Relaxed structures: Pnma Ca3SiO(100) on P31c Si3N4(10-10)

2 cells of Ca3SiO(100) on 3 of Si3N4(10-10), with [010] along [1-213]; the film is strained by +3.5% and +1.1% in the plane and −0.8% along its normal. The learned potential PET-MAD placed the film on the substrate, for up to three pairs of terminations. DFT then relaxed up to 6 Å on each side of the interface, with the rest of the substrate held and the rest of the film rigid, and the same atoms of each slab alone.

The interface (84 Ca, 144 N, 28 O and 136 Si atoms), relaxed in r2SCAN+rVV10:
392
Lattice="5.6136 7.7442 0 -11.2272 7.7442 0 0 0 56" pbc="T T F"
Si -0.043 0.753 6.785
Si -5.657 8.497 6.785
Si -0.043 8.497 6.785
N -9.63 8.797 6.927
N -4.016 8.797 6.927
N 1.598 8.797 6.927
N -3.425 3.832 7.062
N 2.188 3.832 7.062
N -3.425 11.576 7.062
N -1.338 1.631 7.257
N -5.534 6.882 7.277
N 0.08 6.882 7.277
N -6.952 9.376 7.257
N -1.338 9.376 7.257
N -5.534 14.626 7.277
Si -2.974 2.337 7.409
Si -8.588 10.081 7.409
Si -2.974 10.081 7.409
N -8.276 6.314 7.634
N -2.663 6.314 7.634
N 2.951 6.314 7.634
Si -9.547 7.311 7.888
Si -3.933 7.311 7.888
Si 1.681 7.311 7.888
Si -2.955 4.718 8.377
Si 2.659 4.718 8.377
Si -6.773 6.425 8.396
Si -1.159 6.425 8.396
Si 4.455 6.425 8.396
Si -2.955 12.462 8.377
Si -1.208 1.581 9.075
N -6.881 4.861 9.073
N -1.267 4.861 9.073
Si -6.821 9.325 9.075
Si -1.208 9.325 9.075
N -6.881 12.605 9.073
N -2.721 2.305 9.226
N -8.334 10.049 9.226
N -2.721 10.049 9.226
N 0.167 2.429 9.564
N -9.642 7.73 9.557
N -6.766 7.704 9.571
N -4.028 7.73 9.557
N -1.152 7.704 9.571
N 1.585 7.73 9.557
N 4.462 7.704 9.571
N -5.447 10.174 9.564
N 0.167 10.174 9.564
N -4.146 4.974 9.691
N 1.467 4.974 9.691
N -4.146 12.718 9.691
Si -5.645 4.106 10.002
Si -0.031 4.106 10.002
Si -5.645 11.85 10.002
Si -9.627 9.355 10.088
Si -4.014 9.355 10.088
Si 1.6 9.356 10.088
Si -3.997 6.413 10.641
Si 1.617 6.413 10.641
Si -3.997 14.157 10.641
Si -6.785 7.4 11.243
Si -1.172 7.4 11.243
Si 4.442 7.4 11.243
N -8.209 6.502 11.639
N -2.595 6.502 11.639
N 3.018 6.502 11.639
N -0.316 3.872 11.734
N -5.39 6.506 11.662
N 0.223 6.506 11.662
N -5.929 11.616 11.734
N -0.316 11.616 11.734
N -5.39 14.25 11.662
N -9.697 9.431 11.81
N -4.083 9.431 11.81
N 1.53 9.431 11.81
N -1.277 1.158 12.115
N -6.89 8.902 12.115
N -1.277 8.902 12.115
Si -0.001 2.301 12.385
Si -5.615 10.045 12.385
Si -0.001 10.045 12.385
Si -5.615 5.221 12.769
Si -0.001 5.221 12.769
Si -5.615 12.966 12.769
Si -8.422 9.093 12.935
Si -2.808 9.093 12.935
Si 2.806 9.093 12.935
Si -8.422 6.173 13.319
Si -2.808 6.173 13.319
Si 2.806 6.173 13.319
N -4.083 5.03 13.589
N 1.53 5.03 13.589
N -4.083 12.774 13.589
N -6.89 5.559 13.894
N -1.277 5.559 13.894
N -6.89 13.303 13.894
N -8.736 7.744 13.97
N -3.123 7.744 13.97
N 2.491 7.744 13.97
N -2.589 2.628 14.092
N 0.218 2.664 14.071
N -8.203 10.372 14.092
N -5.396 10.409 14.071
N -2.589 10.372 14.092
N 0.218 10.409 14.071
Si -3.973 3.558 14.506
Si 1.64 3.558 14.506
Si -3.973 11.303 14.506
Si -1.166 2.557 15.084
Si -6.78 10.301 15.084
Si -1.166 10.301 15.084
Si -6.78 5.501 15.627
Si -1.166 5.501 15.627
Si -6.78 13.245 15.627
Si -8.422 7.966 15.656
Si -2.808 7.966 15.656
Si 2.806 7.966 15.656
N -1.277 1.028 15.9
N -6.89 8.772 15.9
N -1.277 8.772 15.9
N -3.97 3.872 16.205
N -1.163 3.872 16.205
N 1.644 3.872 16.205
N -8.203 6.324 16.184
N -5.396 6.324 16.226
N -2.589 6.324 16.184
N 0.218 6.324 16.226
N 3.025 6.324 16.184
N -6.777 11.616 16.205
N -3.97 11.616 16.205
N -1.163 11.616 16.205
N -5.396 14.068 16.226
N -9.697 8.772 16.511
N -4.083 8.772 16.511
N 1.53 8.772 16.511
Si -0.001 0.222 16.755
Si -3.973 5.501 16.784
Si 1.64 5.501 16.784
Si -5.615 7.966 16.755
Si -0.001 7.966 16.755
Si -3.973 13.245 16.784
Si 1.64 2.557 17.327
Si -3.973 10.301 17.327
Si 1.64 10.301 17.327
Si -1.166 3.558 17.905
Si -6.78 11.303 17.905
Si -1.166 11.303 17.905
N 0.218 2.628 18.318
N -2.589 2.664 18.339
N -8.203 10.409 18.339
N -5.396 10.372 18.318
N -2.589 10.409 18.339
N 0.218 10.372 18.318
N -5.929 7.744 18.441
N -0.316 7.744 18.441
N 5.298 7.744 18.441
N -4.083 5.559 18.516
N 1.53 5.559 18.516
N -4.083 13.303 18.516
N -6.89 5.03 18.821
N -1.277 5.03 18.821
N -6.89 12.774 18.821
Si -5.615 6.173 19.092
Si -0.001 6.173 19.092
Si -5.615 13.917 19.092
Si -0.001 1.349 19.476
Si -5.615 9.093 19.476
Si -0.001 9.093 19.476
Si -2.808 5.221 19.642
Si 2.806 5.221 19.642
Si -2.808 12.966 19.642
Si -2.808 2.301 20.025
Si -8.422 10.045 20.025
Si -2.808 10.045 20.025
N -9.697 8.902 20.296
N -4.083 8.902 20.296
N 1.53 8.902 20.296
N -1.276 1.717 20.566
N -6.873 9.472 20.596
N -1.25 9.454 20.639
N -3.139 3.882 20.708
N 2.531 3.884 20.713
N -3.089 11.624 20.718
N -8.198 6.497 20.771
N -5.385 6.496 20.772
N -2.571 6.492 20.787
N 0.211 6.513 20.78
N 3.03 6.514 20.756
N -5.392 14.254 20.774
Si -9.587 7.424 21.179
Si -3.961 7.401 21.184
Si 1.634 7.412 21.193
Si -6.787 6.419 21.758
Si -1.166 6.397 21.818
Si 4.427 6.456 21.764
Si -1.153 1.694 22.28
Si -6.819 9.404 22.316
Si -2.836 4.108 22.417
Si 2.793 4.122 22.432
Si -1.149 9.34 22.381
Si -2.806 11.85 22.429
N -1.304 4.904 22.69
N -6.905 4.973 22.758
N -9.578 7.786 22.837
N -6.827 7.76 22.794
N 4.442 7.821 22.801
N -6.948 12.77 22.764
N -2.603 2.446 22.872
N 0.209 2.513 22.863
N -3.948 7.718 22.856
N -1.212 7.7 22.935
N 1.645 7.677 22.871
N -8.22 10.214 22.923
N -2.575 10.197 22.917
N -5.475 10.104 23.134
N 1.495 4.847 23.334
N 0.178 10.029 23.268
N -4.04 12.661 23.345
N -3.983 4.932 23.442
Si -3.95 9.324 23.396
Si -9.656 9.399 23.436
Si 1.732 9.262 23.49
Si -0.071 4.066 23.634
Si -5.651 4.737 23.991
Si -5.714 12.522 24.014
Si -3.938 14.264 23.986
Si 1.557 6.404 24.076
Si -3.929 6.554 24.133
Si -6.821 7.381 24.446
Si 4.402 7.414 24.449
Si -1.162 7.344 24.657
N -5.484 14.139 24.742
N -5.521 6.364 24.795
Si -5.756 10.072 24.878
N 2.931 6.761 25.023
Si -0.034 9.966 25.034
N 0.207 6.524 25.074
N -8.308 6.803 25.126
N -4.162 9.322 25.138
N -0.522 3.691 25.239
N -9.815 9.284 25.168
N -2.754 6.981 25.317
N -6.883 8.864 25.34
N 1.614 9.317 25.292
N -5.991 11.609 25.418
N -0.264 11.571 25.43
N -1.261 0.932 25.648
N -1.193 8.869 25.561
Si -0.079 2.23 25.962
Si -8.517 8.498 26.036
Si -2.836 8.724 26.112
Si 2.72 8.101 26.151
Ca -1.957 12.66 26.622
Ca -3.697 3.843 26.663
Ca 0.221 5.123 26.875
Ca -5.411 14.969 26.972
Ca -5.547 8.338 27.204
Ca -5.615 11.731 27.775
Ca -0.047 8.252 27.971
O 1.327 10.163 28.243
O -1.117 6.277 28.35
Si 2.79 6.697 28.268
Si -3.025 9.772 28.276
Si 0.231 2.29 28.389
O -4.337 13.705 28.439
O -6.864 9.906 28.508
Si -5.957 6.101 28.806
Ca -8.408 8.086 28.858
Ca -2.941 6.886 29.497
Ca 2.951 9.446 29.619
Ca -8.391 11.277 29.585
Ca 0.059 11.073 29.792
Ca -0.281 5.159 30.03
Ca -2.961 12.773 29.994
Ca -5.81 14.592 29.993
Ca -5.637 9.185 30.204
Ca 0.222 2.133 31.488
O 1.439 4.256 31.516
Ca 2.513 6.413 31.55
O 4.265 8.066 31.619
Ca -2.759 9.904 31.568
O -1.431 11.845 31.627
Si -5.585 11.902 31.646
Si -2.795 4.204 31.729
Ca -5.466 6.029 31.677
O -4.197 8.04 31.674
Si -0.029 8.091 31.672
Si -8.444 8.05 31.808
Ca -2.603 7.194 33.144
Ca -0.023 10.763 33.143
Ca -8.217 11.066 33.144
Ca -5.637 14.635 33.143
Ca -0.025 4.957 33.298
Ca -5.639 8.829 33.298
Ca 3.011 9.127 33.301
Ca -2.603 12.999 33.301
Si 2.826 6.129 34.838
Si -2.787 10.001 34.838
Si 0.007 2.235 34.896
Ca -3.016 4.332 34.859
Si -5.607 6.107 34.896
O -1.385 6.12 34.868
Ca 0.244 7.905 34.873
Ca -8.629 8.204 34.859
O -6.998 9.992 34.868
O 1.42 9.993 34.868
Ca -5.37 11.777 34.873
O -4.194 13.865 34.868
Ca -2.746 7.28 36.438
Ca -0.169 10.853 36.434
Ca -8.36 11.152 36.438
Ca -5.783 14.725 36.434
Ca -0.169 5.043 36.59
Ca -5.783 8.915 36.59
Ca 2.866 9.219 36.59
Ca -2.747 13.091 36.59
Si 0.007 8.042 38.127
Si -5.606 11.914 38.127
Ca 0.244 2.097 38.152
Si -2.787 4.195 38.188
O 1.421 4.185 38.16
Ca -5.37 5.969 38.152
Ca 2.599 6.268 38.165
Si -8.401 8.067 38.188
O -4.193 8.057 38.16
O 4.23 8.056 38.159
Ca -3.015 10.14 38.165
O -1.384 11.928 38.159
Ca -2.603 7.194 39.726
Ca -0.023 10.763 39.725
Ca -8.217 11.066 39.726
Ca -5.637 14.635 39.725
Ca -0.025 4.957 39.88
Ca -5.639 8.829 39.88
Ca 3.011 9.127 39.883
Ca -2.603 12.999 39.883
Ca -3.016 4.332 41.442
O -1.385 6.12 41.45
Si 2.826 6.129 41.42
Ca -8.629 8.204 41.442
O -6.998 9.992 41.45
Si -2.787 10.001 41.42
Si 0.007 2.235 41.478
Si -5.607 6.107 41.478
Ca 0.244 7.905 41.456
O 1.42 9.993 41.45
Ca -5.37 11.777 41.456
O -4.194 13.865 41.45
Ca -2.746 7.28 43.02
Ca -0.169 10.853 43.016
Ca -8.36 11.152 43.02
Ca -5.783 14.725 43.016
Ca -0.169 5.043 43.172
Ca -5.783 8.915 43.172
Ca 2.866 9.219 43.172
Ca -2.747 13.091 43.172
Ca 0.236 2.097 44.711
Si -2.773 4.213 44.74
O 1.404 4.191 44.699
Ca -5.378 5.969 44.711
Ca 2.599 6.258 44.709
Si -8.386 8.086 44.74
O -4.209 8.063 44.699
Si 0.025 8.086 44.703
O 4.224 8.054 44.694
Ca -3.014 10.13 44.709
O -1.39 11.926 44.694
Si -5.589 11.958 44.703
Ca -2.58 7.15 46.144
Ca -8.193 11.022 46.144
Ca 2.896 9.192 46.236
Ca -2.717 13.064 46.236
Ca -0.124 10.853 46.531
Ca -5.737 14.725 46.531
Ca 0.013 4.957 46.624
Ca -5.601 8.829 46.624
Si 2.777 6.114 47.83
Si -2.837 9.986 47.83
Si 0.03 2.163 47.876
Si -5.584 6.035 47.876
Ca -2.955 4.248 48.001
O -1.651 6.286 48.032
Ca 0.152 7.94 48.002
Ca -8.569 8.12 48.001
O -7.265 10.158 48.032
Ca -5.462 11.812 48.002
O 1.689 9.782 48.059
O -3.924 13.654 48.059
Ca 2.344 3.572 49.197
Ca -3.27 7.445 49.197
Ca 3.338 8.65 49.247
Ca -2.275 12.522 49.247

The strained slab of Pnma Ca3SiO(100) alone (84 Ca, 28 O and 28 Si atoms), relaxed in r2SCAN+rVV10:
140
Lattice="5.6136 7.7442 0 -11.2272 7.7442 0 0 0 35.84" pbc="T T F"
Ca 5.052 7.476 6.824
Ca -0.561 11.348 6.824
Ca 0.453 4.813 6.859
Ca -5.16 8.684 6.858
Ca -2.929 4.277 8.045
O -1.169 5.972 8.034
Ca -8.544 8.15 8.046
O -6.782 9.844 8.033
O 1.101 10.217 8.004
O -4.514 14.09 8.003
Ca 0.107 8.031 8.062
Ca -5.506 11.903 8.06
Si 0.007 2.264 8.231
Si -5.606 6.135 8.231
Si 2.75 6.204 8.192
Si -2.863 10.076 8.192
Ca -2.831 7.256 9.445
Ca -8.444 11.13 9.445
Ca 2.903 9.119 9.551
Ca -2.711 12.992 9.55
Ca -0.04 10.846 9.832
Ca -5.655 14.717 9.832
Ca -0.204 5.149 9.908
Ca -5.817 9.021 9.907
Si -2.841 4.183 11.34
Si -8.455 8.055 11.339
Si -0.035 8.055 11.318
Si -5.649 11.927 11.317
Ca 0.175 2.15 11.36
O 1.396 4.195 11.37
Ca -5.439 6.023 11.36
Ca 2.599 6.268 11.357
O -4.218 8.067 11.37
O 4.189 8.08 11.368
Ca -3.015 10.139 11.356
O -1.425 11.953 11.368
Ca -2.647 7.215 12.903
Ca -0.067 10.784 12.902
Ca -8.261 11.087 12.903
Ca -5.681 14.656 12.902
Ca -0.069 4.978 13.057
Ca -5.683 8.85 13.057
Ca 2.967 9.148 13.06
Ca -2.647 13.02 13.06
Ca -3.06 4.353 14.619
O -1.429 6.141 14.627
Si 2.782 6.15 14.597
Ca 0.2 7.926 14.633
Ca -8.673 8.225 14.619
O -7.042 10.013 14.627
Si -2.831 10.022 14.597
O 1.376 10.014 14.627
Ca -5.414 11.798 14.633
O -4.238 13.886 14.627
Si -0.037 2.256 14.655
Si -5.651 6.128 14.655
Ca -2.79 7.301 16.198
Ca -0.213 10.874 16.193
Ca -8.404 11.173 16.198
Ca -5.827 14.746 16.193
Ca -0.213 5.064 16.349
Ca -5.827 8.936 16.349
Ca 2.822 9.24 16.349
Ca -2.791 13.112 16.349
Ca 0.2 2.118 17.911
Si -2.831 4.216 17.947
O 1.377 4.206 17.919
Ca -5.413 5.99 17.911
Ca 2.555 6.289 17.924
Si -8.445 8.088 17.947
O -4.237 8.078 17.919
Si -0.036 8.063 17.886
O 4.186 8.077 17.918
Ca -3.059 10.161 17.924
Si -5.65 11.935 17.886
O -1.428 11.949 17.918
Ca -2.647 7.215 19.485
Ca -0.067 10.784 19.484
Ca -8.261 11.087 19.485
Ca -5.681 14.656 19.484
Ca -0.069 4.978 19.639
Ca -5.683 8.85 19.639
Ca 2.967 9.148 19.643
Ca -2.647 13.02 19.643
Si -0.037 2.256 21.237
Ca -3.06 4.353 21.201
Si -5.651 6.128 21.237
O -1.429 6.141 21.209
Si 2.782 6.15 21.179
Ca 0.2 7.926 21.215
Ca -8.673 8.225 21.201
O -7.042 10.013 21.209
Si -2.831 10.022 21.179
O 1.376 10.014 21.209
Ca -5.414 11.798 21.215
O -4.238 13.886 21.209
Ca -2.79 7.301 22.78
Ca -0.213 10.874 22.775
Ca -8.404 11.173 22.78
Ca -5.827 14.746 22.775
Ca -0.213 5.064 22.931
Ca -5.827 8.936 22.931
Ca 2.822 9.24 22.931
Ca -2.791 13.112 22.931
Ca 0.192 2.118 24.47
Si -2.817 4.235 24.499
O 1.36 4.212 24.458
Ca -5.422 5.99 24.47
Ca 2.555 6.279 24.468
Si -8.43 8.107 24.499
O -4.253 8.084 24.458
Si -0.019 8.107 24.463
O 4.18 8.075 24.453
Ca -3.058 10.151 24.468
O -1.434 11.947 24.453
Si -5.633 11.979 24.463
Ca -2.624 7.171 25.903
Ca -8.237 11.043 25.903
Ca 2.852 9.213 25.995
Ca -2.761 13.085 25.995
Ca -0.167 10.874 26.29
Ca -5.781 14.746 26.29
Ca -0.031 4.978 26.383
Ca -5.645 8.85 26.383
Si -0.014 2.184 27.635
Si -5.628 6.056 27.635
Si 2.733 6.135 27.589
Si -2.881 10.008 27.589
Ca -2.999 4.269 27.76
O -1.695 6.307 27.792
Ca 0.108 7.961 27.761
Ca -8.613 8.141 27.76
O 1.645 9.803 27.818
O -7.309 10.179 27.792
Ca -5.505 11.833 27.761
O -3.968 13.675 27.818
Ca 2.3 3.594 28.957
Ca -3.313 7.466 28.957
Ca 3.295 8.671 29.006
Ca -2.319 12.543 29.006

The interface (84 Ca, 144 N, 28 O and 136 Si atoms), relaxed in r2SCAN+rVV10:
392
Lattice="5.6136 7.7442 0 -11.2272 7.7442 0 0 0 56" pbc="T T F"
Si -0.043 0.753 6.754
Si -5.657 8.497 6.754
Si -0.043 8.497 6.754
N -9.63 8.797 6.896
N -4.016 8.797 6.896
N 1.598 8.797 6.896
N -3.425 3.832 7.031
N 2.188 3.832 7.031
N -3.425 11.576 7.031
N -1.338 1.631 7.226
N -5.534 6.882 7.246
N 0.08 6.882 7.246
N -6.952 9.376 7.226
N -1.338 9.376 7.226
N -5.534 14.626 7.246
Si -2.974 2.337 7.378
Si -8.588 10.081 7.378
Si -2.974 10.081 7.378
N -8.276 6.314 7.603
N -2.663 6.314 7.603
N 2.951 6.314 7.603
Si -9.547 7.311 7.856
Si -3.933 7.311 7.856
Si 1.681 7.311 7.856
Si -2.955 4.718 8.346
Si 2.659 4.718 8.346
Si -2.955 12.462 8.346
Si -6.773 6.425 8.365
Si -1.159 6.425 8.365
Si 4.455 6.425 8.365
Si -1.208 1.581 9.044
N -6.881 4.861 9.042
N -1.267 4.861 9.042
Si -6.821 9.325 9.044
Si -1.208 9.325 9.044
N -6.881 12.605 9.042
N -2.721 2.305 9.195
N -8.334 10.049 9.195
N -2.721 10.049 9.195
N 0.167 2.429 9.533
N -9.642 7.73 9.526
N -6.766 7.704 9.54
N -4.028 7.73 9.526
N -1.152 7.704 9.54
N 1.585 7.73 9.526
N 4.462 7.704 9.54
N -5.447 10.174 9.533
N 0.167 10.174 9.533
N -4.146 4.974 9.659
N 1.467 4.974 9.659
N -4.146 12.718 9.659
Si -5.645 4.106 9.971
Si -0.031 4.106 9.971
Si -5.645 11.85 9.971
Si -9.627 9.355 10.057
Si -4.014 9.355 10.057
Si 1.6 9.356 10.057
Si -3.997 6.413 10.61
Si 1.617 6.413 10.61
Si -3.997 14.157 10.61
Si -6.785 7.4 11.212
Si -1.172 7.4 11.212
Si 4.442 7.4 11.212
N -8.209 6.502 11.608
N -5.39 6.506 11.631
N -2.595 6.502 11.608
N 0.223 6.506 11.631
N 3.018 6.502 11.608
N -5.39 14.25 11.631
N -0.316 3.872 11.703
N -5.929 11.616 11.703
N -0.316 11.616 11.703
N -9.697 9.431 11.778
N -4.083 9.431 11.778
N 1.53 9.431 11.778
N -1.277 1.158 12.084
N -6.89 8.902 12.084
N -1.277 8.902 12.084
Si -0.001 2.301 12.354
Si -5.615 10.045 12.354
Si -0.001 10.045 12.354
Si -5.615 5.221 12.738
Si -0.001 5.221 12.738
Si -5.615 12.966 12.738
Si -8.422 9.093 12.904
Si -2.808 9.093 12.904
Si 2.806 9.093 12.904
Si -8.422 6.173 13.288
Si -2.808 6.173 13.288
Si 2.806 6.173 13.288
N -4.083 5.03 13.558
N 1.53 5.03 13.558
N -4.083 12.774 13.558
N -6.89 5.559 13.863
N -1.277 5.559 13.863
N -8.736 7.744 13.939
N -3.123 7.744 13.939
N 2.491 7.744 13.939
N -6.89 13.303 13.863
N 0.218 2.664 14.04
N -5.396 10.409 14.04
N 0.218 10.409 14.04
N -2.589 2.628 14.061
N -8.203 10.372 14.061
N -2.589 10.372 14.061
Si -3.973 3.558 14.475
Si 1.64 3.558 14.475
Si -3.973 11.303 14.475
Si -1.166 2.557 15.053
Si -6.78 10.301 15.053
Si -1.166 10.301 15.053
Si -6.78 5.501 15.596
Si -1.166 5.501 15.596
Si -8.422 7.966 15.625
Si -2.808 7.966 15.625
Si 2.806 7.966 15.625
Si -6.78 13.245 15.596
N -1.277 1.028 15.869
N -6.89 8.772 15.869
N -1.277 8.772 15.869
N -3.97 3.872 16.174
N -1.163 3.872 16.174
N 1.644 3.872 16.174
N -8.203 6.324 16.153
N -5.396 6.324 16.195
N -2.589 6.324 16.153
N 0.218 6.324 16.195
N 3.025 6.324 16.153
N -6.777 11.616 16.174
N -3.97 11.616 16.174
N -1.163 11.616 16.174
N -5.396 14.068 16.195
N -9.697 8.772 16.479
N -4.083 8.772 16.479
N 1.53 8.772 16.479
Si -0.001 0.222 16.724
Si -5.615 7.966 16.724
Si -0.001 7.966 16.724
Si -3.973 5.501 16.752
Si 1.64 5.501 16.752
Si -3.973 13.245 16.752
Si 1.64 2.557 17.296
Si -3.973 10.301 17.296
Si 1.64 10.301 17.296
Si -1.166 3.558 17.874
Si -6.78 11.303 17.874
Si -1.166 11.303 17.874
N 0.218 2.628 18.287
N -2.589 2.664 18.308
N -8.203 10.409 18.308
N -5.396 10.372 18.287
N -2.589 10.409 18.308
N 0.218 10.372 18.287
N -5.929 7.744 18.41
N -0.316 7.744 18.41
N 5.298 7.744 18.41
N -4.083 5.559 18.485
N 1.53 5.559 18.485
N -4.083 13.303 18.485
N -6.89 5.03 18.79
N -1.277 5.03 18.79
N -6.89 12.774 18.79
Si -5.615 6.173 19.061
Si -0.001 6.173 19.061
Si -5.615 13.917 19.061
Si -0.001 1.349 19.445
Si -5.615 9.093 19.445
Si -0.001 9.093 19.445
Si -2.808 5.221 19.61
Si 2.806 5.221 19.61
Si -2.808 12.966 19.61
Si -2.808 2.301 19.994
Si -8.422 10.045 19.994
Si -2.808 10.045 19.994
N -9.697 8.902 20.265
N -4.083 8.902 20.265
N 1.53 8.902 20.265
N -1.249 1.743 20.573
N -6.858 9.469 20.602
N -1.252 9.475 20.574
N -3.108 3.886 20.683
N 2.494 3.882 20.679
N -8.203 6.507 20.742
N -2.59 6.505 20.724
N 0.216 6.5 20.741
N 3.027 6.509 20.717
N -3.11 11.619 20.664
N -5.395 14.25 20.741
N -5.419 6.522 20.755
Si -3.985 7.413 21.14
Si 1.636 7.407 21.145
Si -9.592 7.41 21.168
Si -1.191 6.42 21.727
Si 4.425 6.418 21.719
Si -6.817 6.452 21.78
Si -1.166 1.654 22.296
Si -6.77 9.373 22.346
Si -1.177 9.383 22.297
Si -2.834 4.115 22.396
Si 2.763 4.103 22.393
Si -2.833 11.826 22.367
N -6.96 4.961 22.684
N -1.339 4.994 22.727
N -6.962 12.718 22.687
N -2.602 2.457 22.845
N -3.97 7.716 22.804
N -1.215 7.745 22.783
N 1.661 7.715 22.816
N 4.404 7.754 22.768
N -9.567 7.696 22.858
N -6.866 7.751 22.904
N -8.208 10.199 22.856
N -2.605 10.182 22.855
N 0.147 2.317 23.19
N -5.45 10.061 23.235
N 0.111 10.062 23.19
N -4.091 12.588 23.255
N -4.077 4.868 23.357
N 1.535 4.879 23.358
Si -9.536 9.31 23.411
Si -3.914 9.288 23.45
Si 1.658 9.326 23.38
Si -5.763 4.716 23.939
Si -5.717 12.366 23.893
Si -0.137 4.742 24.01
Si -4.024 6.489 23.99
Si 1.667 6.476 24.013
Si -3.911 14.129 24.007
Si -1.236 7.323 24.434
Si 4.446 7.346 24.415
Si -6.934 7.352 24.636
N -5.51 14.021 24.734
N -5.553 6.329 24.764
N 0.12 6.358 24.792
Si -0.118 2.308 24.965
Si -5.635 9.957 25.047
Si -0.142 9.96 24.994
N -2.728 6.726 25.054
N 2.941 6.818 25.102
N 1.55 9.346 25.121
N -8.344 6.573 25.187
N -4.063 9.197 25.211
N -9.643 9.471 25.166
N -6.122 11.518 25.315
N -1.119 1.01 25.417
N -0.597 3.836 25.382
N -1.275 8.739 25.442
N -0.392 11.559 25.363
N -6.864 8.859 25.569
Si 2.816 8.46 26.05
Si -2.91 8.169 26.15
Si -8.266 9.748 26.215
Ca -3.615 4.274 26.357
Ca -10.203 7.548 26.653
Ca -7.29 12.892 26.702
Ca -1.809 12.693 26.905
Ca 0.212 7.756 27.091
Ca -0.139 4.461 27.738
Si -2.764 6.87 28.229
Ca -5.771 8.502 28.173
Si -8.523 10.387 28.313
O -7.056 6.526 28.408
O 1.146 6.367 28.518
O -4.443 10.212 28.489
O -1.406 2.804 28.609
Si 0.291 10.41 28.668
Ca 2.925 8.624 28.849
Si -5.975 14.368 28.876
Ca -2.71 9.648 29.608
Ca -5.656 5.556 29.82
Ca 0.125 1.857 29.904
Ca -8.589 7.09 29.946
Ca -5.425 11.529 29.857
Ca -2.743 3.829 30.016
Ca 2.582 5.421 29.955
Ca -0.088 7.385 30.153
O -4.277 4.734 31.657
Si -0.166 4.704 31.745
Ca -2.904 6.659 31.686
O -9.894 8.545 31.671
Si -5.737 8.49 31.708
O -1.491 8.539 31.696
Ca -8.204 10.232 31.719
Ca -0.19 10.539 31.667
O -7.185 12.346 31.715
Ca -5.926 14.44 31.744
Si -2.881 12.352 31.836
Si 2.663 8.529 31.862
Ca -0.062 1.953 33.211
Ca 2.518 5.521 33.212
Ca -5.675 5.825 33.211
Ca -3.095 9.393 33.212
Ca -3.096 3.588 33.37
Ca -8.71 7.46 33.37
Ca -0.06 7.758 33.366
Ca -5.674 11.63 33.366
O -1.505 2.722 34.937
Ca -0.329 4.811 34.942
O -7.119 6.594 34.937
Si -2.911 6.586 34.906
O 1.3 6.595 34.936
Ca 2.931 8.383 34.928
Ca -5.942 8.683 34.942
Si -8.525 10.458 34.906
O -4.314 10.467 34.936
Ca -2.683 12.255 34.928
Si -0.092 10.48 34.964
Si -5.705 14.352 34.964
Ca 0.084 1.862 36.502
Ca 2.661 5.435 36.507
Ca -5.53 5.734 36.502
Ca -2.953 9.307 36.507
Ca -2.951 3.496 36.658
Ca -8.565 7.368 36.658
Ca 0.084 7.673 36.658
Ca -5.53 11.545 36.658
O -4.315 4.66 38.227
Si -0.092 4.673 38.195
Ca -2.684 6.447 38.233
O -9.928 8.532 38.227
Si -5.706 8.545 38.195
O -1.506 8.531 38.228
Ca -8.297 10.319 38.233
Ca -0.329 10.619 38.22
O -7.119 12.403 38.228
Ca -5.943 14.491 38.22
Si 2.702 8.521 38.256
Si -2.912 12.393 38.256
Ca -0.062 1.953 39.793
Ca 2.518 5.521 39.794
Ca -5.675 5.825 39.793
Ca -3.095 9.393 39.794
Ca -0.06 7.758 39.948
Ca -5.674 11.63 39.948
Ca -3.096 3.588 39.952
Ca -8.71 7.46 39.952
O -1.505 2.722 41.519
Ca -0.329 4.811 41.524
O -7.119 6.594 41.519
Si -2.911 6.586 41.488
O 1.3 6.595 41.518
Ca 2.931 8.383 41.51
Ca -5.942 8.683 41.524
Si -8.525 10.458 41.488
O -4.314 10.467 41.518
Si -0.092 10.48 41.547
Ca -2.683 12.255 41.51
Si -5.705 14.352 41.547
Ca 0.084 1.862 43.084
Ca 2.661 5.435 43.089
Ca -5.53 5.734 43.084
Ca -2.953 9.307 43.089
Ca -2.951 3.496 43.24
Ca -8.565 7.368 43.24
Ca 0.084 7.673 43.24
Ca -5.53 11.545 43.24
Si -0.12 4.702 44.718
Si -5.734 8.574 44.718
O -4.314 4.662 44.778
Ca -2.682 6.438 44.77
O -9.927 8.534 44.778
O -1.508 8.527 44.775
Si 2.679 8.546 44.799
Ca -8.295 10.31 44.77
Ca -0.272 10.579 44.79
O -7.122 12.399 44.775
Si -2.934 12.418 44.799
Ca -5.886 14.451 44.79
Ca -0.178 1.999 46.186
Ca 2.45 5.609 46.189
Ca -5.791 5.871 46.186
Ca -3.164 9.481 46.189
Ca -3.175 3.723 46.74
Ca -8.789 7.595 46.74
Ca -0.216 7.768 46.727
Ca -5.83 11.64 46.727
Si -3.04 6.654 47.887
Si -8.654 10.526 47.887
Si -0.29 10.578 47.942
Si -5.904 14.451 47.942
O -1.349 2.657 48.05
O -6.963 6.529 48.05
Ca 2.771 8.488 47.955
Ca -2.843 12.36 47.955
Ca -0.288 4.784 48.057
O 1.424 6.478 48.051
Ca -5.902 8.655 48.057
O -4.19 10.35 48.051
Ca 0.249 1.536 49.277
Ca 3.008 5.344 49.278
Ca -5.364 5.408 49.277
Ca -2.606 9.216 49.278
